Relaxed surfaces of Sb16Se21S3 (P-1)

Miller indices refer to the conventional cell with roughly a = 14.1 Å, b = 14.1 Å, c = 15.0 Å, alpha = 107.7°, beta = 107.6°, gamma = 110.7°. A slab's termination, or an adsorbate's site, needn't be the most stable one. Unless it was free, the lattice is the bulk crystal's, which may come from another functional.

A (1-12) slab (12 S, 64 Sb and 84 Se atoms), relaxed in r2SCAN+rVV10 with the first 76 atoms held:
160
Lattice="15.883 0 0 -7.9429 26.0676 0 0 0 27.491" pbc="T T F"
Se 8.895 6.244 11.346
Se 12.916 6.214 11.366
Se 1.023 6.288 11.362
S 4.952 6.468 11.374
Sb -4.952 19.312 12.487
Sb -1.012 19.318 12.489
Sb 2.977 19.328 12.467
Sb 6.945 19.325 12.507
Sb -1.027 14.608 12.586
Sb 2.969 14.644 12.557
Sb 6.951 14.563 12.558
Sb 10.959 14.635 12.595
Se 0.979 16.825 12.641
Se 4.974 16.824 12.633
Se -2.984 12.623 12.715
Se 4.943 12.64 12.697
Se 8.96 12.632 12.685
Se 0.985 12.665 12.701
Se 8.933 16.828 12.675
Se 10.93 1.445 12.849
Se 2.981 1.479 12.8
S -2.988 16.723 12.818
Se 6.91 1.486 12.852
Se 14.908 1.453 12.861
Sb 12.835 8.29 12.917
Se -2.979 21.076 12.91
Se 0.96 21.052 12.889
Se 4.954 21.092 12.912
Se 8.966 21.052 12.898
Sb 0.97 8.282 13.032
Sb 4.983 8.341 12.979
Sb 8.999 8.269 12.969
Sb -1 4.678 13.322
Sb 2.993 4.678 13.326
Sb 6.927 4.666 13.337
Sb 10.923 4.739 13.29
Se -6.955 24.484 13.331
Se -3.003 24.496 13.307
Se 1.003 24.497 13.311
S 4.972 24.521 13.469
S 10.906 7.035 14.355
Sb 12.898 0.75 14.534
Sb 1.01 0.823 14.487
Sb 4.944 0.811 14.498
Sb 8.937 0.81 14.502
Se -1.009 7.059 14.513
Se 2.997 7.06 14.517
Se 6.949 7.073 14.493
Sb -4.989 23.216 14.845
Sb -0.976 23.274 14.792
Se -0.966 10.504 14.935
Se 2.973 10.48 14.914
Se 6.912 10.504 14.926
Se 10.923 10.464 14.912
Sb 3.043 23.266 14.907
Sb 6.879 23.288 14.855
Se 1.027 4.003 14.972
Se 4.956 4.01 15.024
Se 8.913 4.036 14.963
Se 12.89 4.044 14.975
S 2.982 14.833 15.006
Se 6.945 14.729 15.149
Se -4.948 18.916 15.127
Se -0.99 18.891 15.123
Se 2.978 18.933 15.109
Se 6.918 18.924 15.139
Se -0.984 14.731 15.183
Se 10.903 14.732 15.191
Sb 1.021 16.948 15.238
Sb 4.918 16.921 15.229
Sb 1.006 12.238 15.335
Sb 4.947 12.245 15.337
Sb 8.932 12.231 15.317
Sb -2.974 16.912 15.267
Sb 8.926 16.993 15.266
Sb -2.983 12.228 15.357
Sb -1.013 3.591 7.24
Sb 2.975 3.622 7.224
Sb 6.94 3.618 7.246
Sb 10.929 3.585 7.244
Se 4.971 0.985 7.341
Se 0.951 5.34 7.349
Se -3.005 22.877 7.337
Se 1.014 22.877 7.339
Sb -0.992 24.804 7.298
Sb 6.918 24.836 7.332
Sb -4.973 24.898 7.287
Sb 3.011 24.883 7.34
Se 0.977 0.99 7.355
Se 8.934 0.97 7.392
Se 8.964 5.335 7.355
Se 12.899 5.348 7.397
Se 4.961 5.377 7.399
Se -6.958 22.906 7.354
Se 4.962 22.859 7.359
S 12.892 0.87 7.536
Se 2.997 12.155 7.837
Se 10.918 12.192 7.756
Se -1.024 12.242 7.862
Se 6.963 12.176 7.854
Se 1.002 8.885 8.043
Se 12.885 8.88 8.032
Se 8.93 8.862 8.055
S 4.978 8.903 8.211
Sb -3.008 11.222 9.231
Sb 8.965 11.216 9.23
Sb 0.988 11.21 9.259
Sb 4.968 11.162 9.292
Sb 10.897 7.513 9.54
Sb -0.974 7.598 9.469
Sb 6.882 7.609 9.535
Se -4.971 20.556 9.524
Se -1.024 20.593 9.538
Sb 3.043 7.56 9.621
Se 2.978 20.584 9.551
Se 6.969 20.594 9.56
S -4.958 25.094 9.715
Se 6.922 3.139 9.81
Se 10.927 3.128 9.815
Se 14.888 3.109 9.807
Se 2.974 3.157 9.789
Sb 1.017 1.139 9.933
Sb 4.916 1.07 9.919
Sb -3.002 22.323 9.931
Sb 0.98 22.331 9.931
Sb 8.951 22.316 9.944
Se -1.015 24.978 9.866
Se 2.959 24.976 9.91
Se 6.965 24.98 9.902
Sb 12.906 1.065 9.969
Sb 8.916 1.173 9.962
Sb 4.963 22.337 9.96
S 10.924 9.324 11.185
Se -1.027 9.499 11.215
Se 6.993 9.541 11.236
Se 2.96 9.56 11.23
S -4.951 24.995 16.528
Se -1.039 25.182 16.54
Se 2.967 25.265 16.53
Se -2.963 21.896 16.559
Se 8.882 21.923 16.556
Se 1.024 21.975 16.58
S 4.951 22.149 16.622
Se 6.981 25.227 16.557
Sb -3.045 23.831 18.216
Sb -6.886 23.776 18.315
Sb 4.98 23.89 18.308
Sb 0.968 23.794 18.38
Sb -0.991 20.217 18.514
Sb 3.003 20.21 18.55
Sb 6.911 20.215 18.545
Sb -4.975 20.256 18.476
S -4.986 22.491 19.627
Se -1.004 22.521 19.799
Se 2.991 22.535 19.816
Se 6.947 22.551 19.79
Se 1.02 19.144 19.881
Se -2.998 19.219 19.895
Se 8.91 19.199 19.881
Se 4.959 19.188 19.985
